Relaxed surfaces of Co4Ga (P-1)

Miller indices refer to the conventional cell with roughly a = 4.4 Å, b = 6.7 Å, c = 8.7 Å, alpha = 102.3°, beta = 99.6°, gamma = 109.0°. A slab's termination, or an adsorbate's site, needn't be the most stable one. Unless it was free, the lattice is the bulk crystal's, which may come from another functional.

A (1-31) slab (80 Co and 20 Ga atoms, net moment 138.1 μB), relaxed in r2SCAN:
100
Lattice="10.3057 0 0 -2.8555 10.1322 0 0 0 24.4008" pbc="T T F"
Ga 4.455 8.516 7.023
Co 8.756 0.432 7.223
Co -0.078 2.496 7.237
Co 1.303 4.599 7.248
Ga 7.765 2.689 7.263
Co 2.881 6.555 7.251
Co 6.376 0.596 7.701
Co 1.989 8.743 7.732
Co -1.034 4.701 7.755
Co 0.48 6.748 7.753
Ga -0.509 9.022 7.789
Co -1.951 6.965 8.121
Co 3.927 0.801 8.224
Co 5.478 2.774 8.213
Co 6.888 4.837 8.196
Ga 3.013 3.075 8.27
Co 1.478 1.1 8.558
Co 4.519 5.158 8.614
Co 5.93 7.161 8.568
Co 7.431 9.211 8.6
Co 3.621 7.516 9.25
Co 9.424 1.442 9.255
Co 0.636 3.419 9.26
Ga 2.123 5.492 9.33
Co 5.121 9.529 9.266
Co 7.023 1.707 9.791
Co 8.446 3.668 9.767
Co -0.324 5.692 9.781
Co 1.159 7.789 9.806
Ga 2.677 9.801 9.855
Co -1.262 7.998 10.206
Co 4.525 1.959 10.268
Co 6.004 3.949 10.273
Ga 7.517 5.981 10.255
Co 0.208 10.011 10.279
Co 6.571 8.276 10.743
Ga 0.65 0.136 10.781
Co 2.138 2.22 10.78
Co 3.588 4.197 10.811
Co 5.038 6.229 10.763
Co 8.481 0.472 11.407
Co 1.216 4.535 11.45
Co 2.717 6.611 11.435
Co 4.178 8.597 11.413
Ga -0.334 2.557 11.452
Co 7.528 2.784 11.948
Ga 0.239 6.831 11.941
Co 6.056 0.791 11.97
Co -1.268 4.812 11.953
Co 1.742 8.878 12.011
Co 3.586 1.001 12.39
Co 6.596 5.067 12.448
Co -0.728 9.088 12.431
Ga 5.089 3.048 12.459
Co 8.106 7.095 12.453
Ga 5.662 7.322 12.949
Co 1.15 1.282 12.988
Co 2.611 3.268 12.966
Co 4.112 5.344 12.951
Co 7.153 9.407 12.994
Co 0.29 3.65 13.638
Co 1.74 5.682 13.59
Co 3.19 7.658 13.621
Ga 4.678 9.743 13.62
Co 9.062 1.602 13.658
Ga 8.117 3.898 14.146
Co -0.676 5.93 14.128
Co 0.803 7.92 14.133
Co 2.265 10 14.122
Co 6.59 1.881 14.195
Ga 2.651 0.078 14.546
Co 4.169 2.09 14.594
Co 5.651 4.186 14.62
Co 7.188 6.211 14.634
Co -1.695 8.172 14.61
Co 0.207 0.35 15.135
Ga 3.205 4.387 15.071
Co 4.692 6.459 15.141
Co 6.209 8.437 15.146
Co 1.707 2.363 15.151
Co 8.203 0.668 15.801
Co -0.602 2.718 15.833
Co 0.809 4.721 15.787
Co 3.85 8.779 15.843
Ga 2.315 6.803 16.131
Co 8.745 5.042 16.205
Co -0.15 7.105 16.187
Co 1.401 9.078 16.177
Co 7.279 2.914 16.28
Ga 5.837 0.857 16.612
Co 4.848 3.131 16.647
Co 6.362 5.177 16.646
Co 3.339 1.136 16.669
Co -1.048 9.283 16.7
Co 2.447 3.323 17.15
Ga 7.869 7.19 17.138
Co 4.025 5.28 17.153
Co 5.406 7.383 17.164
Co 6.877 9.447 17.178
Ga 0.873 1.363 17.378

A (1-11) slab (48 Co and 12 Ga atoms, net moment 83.6 μB), relaxed in r2SCAN:
60
Lattice="6.6335 0 0 2.615 9.49 0 0 0 24.7269" pbc="T T F"
Ga 1.328 3.735 7.204
Co 7.612 6.223 7.271
Ga 4.82 8.288 7.491
Co 1.677 1.278 7.589
Co 5.189 5.854 7.847
Co 5.567 3.326 7.986
Co 5.962 0.843 8.201
Co 2.434 7.848 8.304
Co 2.827 5.346 8.447
Co 3.218 2.896 8.588
Co 3.573 0.439 8.812
Co 6.659 7.507 8.963
Co 7.047 4.985 9.199
Co 0.75 2.512 9.408
Co 1.225 -0.001 9.576
Co 4.242 7.063 9.737
Ga 4.63 4.525 9.926
Co 5.048 2.079 10.097
Ga 8.087 9.086 10.289
Co 1.961 6.586 10.435
Co 2.251 4.16 10.623
Ga 2.674 1.681 10.82
Co 5.707 8.703 11.034
Ga 6.202 6.272 11.186
Co 6.563 3.737 11.375
Co 6.944 1.253 11.545
Co 3.4 8.282 11.712
Co 3.786 5.801 11.92
Co 4.138 3.352 12.134
Co 4.56 0.862 12.28
Co 7.654 7.871 12.447
Co 8.076 5.381 12.593
Co 1.794 2.932 12.807
Co 2.18 0.451 13.015
Co 5.27 7.48 13.182
Co 5.651 4.996 13.352
Ga 6.012 2.461 13.541
Co 6.507 0.03 13.693
Ga 2.907 7.052 13.907
Co 3.33 4.573 14.104
Co 3.619 2.147 14.292
Ga 6.742 9.137 14.437
Co 7.166 6.654 14.63
Ga 7.584 4.208 14.801
Co 1.338 1.67 14.99
Co 4.356 8.734 15.151
Co 4.831 6.221 15.318
Co 5.167 3.748 15.528
Co 5.555 1.226 15.764
Co 8.641 8.294 15.915
Co 2.362 5.837 16.139
Co 2.754 3.387 16.28
Co 3.146 0.885 16.423
Co 6.252 7.89 16.526
Co 6.647 5.407 16.741
Co 7.025 2.879 16.88
Co 3.904 7.455 17.138
Ga 0.761 0.445 17.236
Co 4.602 2.51 17.456
Ga 4.253 4.998 17.523

A (110) slab (64 Co and 16 Ga atoms, net moment 110.9 μB), relaxed in r2SCAN with the first 30 atoms held:
80
Lattice="8.681 0 0 0.6702 9.1429 0 0 0 25.4397" pbc="T T F"
Ga 6.573 6.763 10.647
Co 2.236 6.714 10.721
Co 4.41 7.962 10.988
Co 8.762 7.981 10.997
Ga 1.569 0.074 11.279
Co 5.962 0.095 11.252
Co 3.755 1.313 11.538
Co 8.064 1.313 11.605
Co 5.961 2.551 11.799
Co 1.59 2.551 11.866
Ga 3.775 3.791 12.125
Co 8.063 3.77 12.152
Co 1.604 5.045 12.416
Co 5.934 5.027 12.406
Co 3.778 6.294 12.683
Ga 8.123 6.245 12.757
Co 1.597 7.511 13.004
Co 5.92 7.511 13.005
Co 3.751 8.748 13.273
Co 8.109 8.748 13.272
Ga 5.236 0.872 13.52
Co 0.9 0.823 13.594
Co 3.073 2.071 13.861
Co 7.425 2.09 13.871
Co 5.296 3.347 14.125
Ga 0.903 3.325 14.152
Co 3.088 4.565 14.411
Co 7.398 4.565 14.478
Co 0.923 5.803 14.739
Co 5.294 5.803 14.672
Ga 1.383 8.989 7.077
Co 2.817 1.211 7.44
Ga 7.27 3.638 7.435
Co 7.237 1.112 7.477
Co 0.734 2.299 7.636
Co 5.056 2.368 7.688
Co 2.919 3.543 7.997
Ga 2.901 6.049 8.131
Co 0.765 4.714 8.2
Co 5.121 4.79 8.172
Co 7.308 5.924 8.476
Co 5.076 7.127 8.704
Co 0.754 7.209 8.736
Co 2.953 8.437 8.944
Co 7.354 8.383 8.885
Ga 4.501 0.444 9.123
Co 0.052 0.54 9.345
Co 2.291 1.818 9.601
Co 6.565 1.779 9.586
Co 4.455 3.015 9.853
Ga 8.746 3.011 9.879
Co 6.545 4.246 10.122
Co 2.253 4.307 10.15
Co 4.386 5.49 10.374
Co 8.785 5.491 10.419
Co 7.43 7.002 15.032
Ga 3.109 7.057 14.967
Co 0.949 8.258 15.277
Co 5.298 8.288 15.284
Co 2.451 0.411 15.593
Ga 6.829 0.362 15.559
Co 4.604 1.652 15.792
Co 0.324 1.615 15.89
Co 2.465 2.84 16.093
Co 6.744 2.906 16.176
Co 8.835 4.117 16.448
Ga 4.581 4.117 16.666
Co 2.375 5.337 16.692
Co 6.722 5.392 16.711
Co 4.577 6.593 16.886
Co 2.367 7.775 17.244
Co 6.747 7.761 17.231
Ga 8.915 6.464 17.336
Co 4.534 8.916 17.468
Co 8.925 8.981 17.516
Co 6.036 1.072 17.707
Co 3.852 2.061 17.954
Co 8.14 2.221 17.97
Co 1.659 3.427 18.132
Ga 1.679 0.932 18.202
